Relaxed structures: Os(0001) on MgO(110) (rock salt structure)

The metal film is strained to fit the substrate, and the learned potential PET-MAD placed it. DFT then relaxed the substrate's upper half and the film's two nearest planes, with the rest of the film rigid.

The substrate's slab alone (42 Mg and 42 O atoms), relaxed in r2SCAN+rVV10:
84
Lattice="-5.9329 4.1952 0 -8.8994 -8.3904 0 0 0 27.0136" pbc="T T F"
O -8.902 -6.29 5.5
O -11.869 -2.095 5.5
O -8.902 -2.095 5.5
O -5.936 -2.095 5.5
O -2.969 -2.095 5.5
O -5.936 2.1 5.5
O -2.969 2.1 5.5
Mg -11.868 -4.196 5.569
Mg -8.902 -4.196 5.569
Mg -5.935 -4.196 5.569
Mg -8.902 0 5.569
Mg -5.935 0 5.569
Mg -2.969 0 5.569
Mg -0.003 0 5.569
Mg -10.384 -6.293 6.87
Mg -7.417 -6.293 6.87
O -13.351 -4.195 6.916
O -10.384 -4.195 6.916
O -7.418 -4.195 6.916
O -4.452 -4.195 6.916
Mg -10.384 -2.098 6.87
Mg -7.417 -2.098 6.87
Mg -4.451 -2.098 6.87
O -7.418 0 6.916
O -4.452 0 6.916
O -1.485 0 6.916
Mg -7.417 2.097 6.87
Mg -4.451 2.097 6.87
O -8.899 -6.293 8.44
Mg -11.866 -4.195 8.44
Mg -8.899 -4.195 8.44
Mg -5.933 -4.195 8.44
O -11.866 -2.098 8.44
O -8.899 -2.098 8.44
O -5.933 -2.098 8.44
O -2.966 -2.098 8.44
Mg -8.899 0 8.44
Mg -5.933 0 8.44
Mg -2.966 0 8.44
Mg 0 0 8.44
O -5.933 2.098 8.44
O -2.966 2.098 8.44
Mg -10.384 -6.293 9.87
Mg -7.417 -6.293 9.87
O -13.35 -4.195 9.888
O -10.384 -4.195 9.888
O -7.417 -4.195 9.888
O -4.451 -4.195 9.888
Mg -10.384 -2.098 9.87
Mg -7.417 -2.098 9.87
Mg -4.451 -2.098 9.87
O -7.417 0 9.888
O -4.451 0 9.888
O -1.484 0 9.888
Mg -7.417 2.098 9.87
Mg -4.451 2.098 9.87
O -8.901 -6.293 11.402
O -11.868 -2.098 11.402
O -8.901 -2.098 11.402
O -5.935 -2.098 11.402
O -2.968 -2.098 11.402
O -5.935 2.097 11.402
O -2.968 2.097 11.402
Mg -11.868 -4.195 11.456
Mg -8.901 -4.195 11.456
Mg -5.935 -4.195 11.456
Mg -8.901 0 11.456
Mg -5.935 0 11.456
Mg -2.968 0 11.456
Mg -0.002 0 11.456
Mg -10.385 -6.293 12.739
Mg -7.418 -6.293 12.739
Mg -10.385 -2.098 12.739
Mg -7.418 -2.098 12.739
Mg -4.452 -2.098 12.739
Mg -7.418 2.098 12.739
Mg -4.452 2.098 12.739
O -13.351 -4.195 12.82
O -10.385 -4.195 12.82
O -7.418 -4.195 12.82
O -4.452 -4.195 12.82
O -7.418 0 12.82
O -4.452 0 12.82
O -1.485 0 12.82

The strained film alone (52 Os atoms), relaxed in r2SCAN+rVV10:
52
Lattice="-5.9329 4.1952 0 -8.8994 -8.3904 0 0 0 27.0136" pbc="T T F"
Os -9.161 -7.773 15.218
Os -10.758 -5.514 15.218
Os -8.02 -5.191 15.218
Os -5.281 -4.868 15.218
Os -12.355 -3.255 15.218
Os -9.617 -2.932 15.218
Os -6.879 -2.609 15.218
Os -4.141 -2.286 15.218
Os -8.476 -0.35 15.218
Os -5.738 -0.028 15.218
Os -3 0.295 15.218
Os -7.335 2.231 15.218
Os -4.597 2.554 15.218
Os -10.615 -7.124 17.276
Os -7.876 -6.801 17.276
Os -12.212 -4.865 17.276
Os -9.474 -4.542 17.276
Os -6.735 -4.219 17.276
Os -11.071 -2.283 17.276
Os -8.333 -1.96 17.276
Os -5.594 -1.638 17.276
Os -2.856 -1.315 17.276
Os -9.93 0.299 17.276
Os -7.192 0.621 17.276
Os -4.453 0.944 17.276
Os -6.051 3.203 17.276
Os -9.163 -7.771 19.399
Os -10.76 -5.512 19.399
Os -8.022 -5.19 19.399
Os -5.284 -4.867 19.399
Os -12.358 -3.253 19.399
Os -9.619 -2.931 19.399
Os -6.881 -2.608 19.399
Os -4.143 -2.285 19.399
Os -8.478 -0.349 19.399
Os -5.74 -0.026 19.399
Os -3.002 0.296 19.399
Os -7.338 2.233 19.399
Os -4.599 2.555 19.399
Os -10.608 -7.126 21.554
Os -7.87 -6.803 21.554
Os -12.205 -4.867 21.554
Os -9.467 -4.544 21.554
Os -6.729 -4.222 21.554
Os -11.065 -2.285 21.554
Os -8.326 -1.963 21.554
Os -5.588 -1.64 21.554
Os -2.85 -1.317 21.554
Os -9.924 0.296 21.554
Os -7.185 0.619 21.554
Os -4.447 0.942 21.554
Os -6.044 3.201 21.554
